Relaxed crystal structures

ThNH (R-3m), relaxed in r2SCAN+rVV10:
{"group": "R-3m", "cell": {"a": 3.998, "c": 19.624}, "sites": [["Th", "6c", 0, 0, 0.2588], ["N", "6c", 0, 0, 0.3809], ["H", "6c", 0, 0, 0.1305]]}

AuTh2N2H (R3m), relaxed in r2SCAN+rVV10:
{"group": "R3m", "cell": {"a": 3.994, "c": 24.851}, "sites": [["Th", "3a", 0, 0, 0.2749], ["Th", "3a", 0, 0, 0.7256], ["N", "3a", 0, 0, 0.3679], ["N", "3a", 0, 0, 0.6289], ["Au", "3a", 0, 0, 0.8544], ["H", "3a", 0, 0, 0.0959]]}

AuThN (P4/nmm), no spin, relaxed in r2SCAN+rVV10:
{"group": "P4/nmm", "origin": 2, "cell": {"a": 4.039, "c": 7.345}, "sites": [["Th", "2c", 0.25, 0.25, 0.1592], ["N", "2a", 0.75, 0.25, 0], ["Au", "2c", 0.25, 0.25, 0.5881]]}

ThNTe (I4/mmm), no spin, relaxed in r2SCAN+rVV10:
{"group": "I4/mmm", "cell": {"a": 4.173, "c": 17.091}, "sites": [["Th", "4e", 0, 0, 0.1838], ["N", "4d", 0, 0.5, 0.25], ["Te", "4e", 0, 0, 0.4196]]}

Ta3N4H (R-3m), relaxed in r2SCAN+rVV10:
{"group": "R-3m", "cell": {"a": 3.053, "c": 30.19}, "sites": [["Ta", "3a", 0, 0, 0], ["Ta", "6c", 0, 0, 0.2459], ["N", "6c", 0, 0, 0.3742], ["N", "6c", 0, 0, 0.4579], ["H", "3b", 0, 0, 0.5]]}

Ta3N4H (P-3m1), no spin, relaxed in r2SCAN+rVV10:
{"group": "P-3m1", "cell": {"a": 3.113, "c": 9.73}, "sites": [["Ta", "1a", 0, 0, 0], ["Ta", "2d", "2/3", "1/3", 0.2606], ["N", "2d", "1/3", "2/3", 0.1315], ["N", "2c", 0, 0, 0.3692], ["H", "1b", 0, 0, 0.5]]}

Th3N3H2 (R3m), relaxed in r2SCAN+rVV10:
{"group": "R3m", "cell": {"a": 3.914, "c": 28.166}, "sites": [["Th", "3a", 0, 0, 0], ["Th", "3a", 0, 0, 0.7729], ["Th", "3a", 0, 0, 0.211], ["N", "3a", 0, 0, 0.6887], ["N", "3a", 0, 0, 0.0878], ["N", "3a", 0, 0, 0.506], ["H", "3a", 0, 0, 0.9087], ["H", "3a", 0, 0, 0.2935]]}
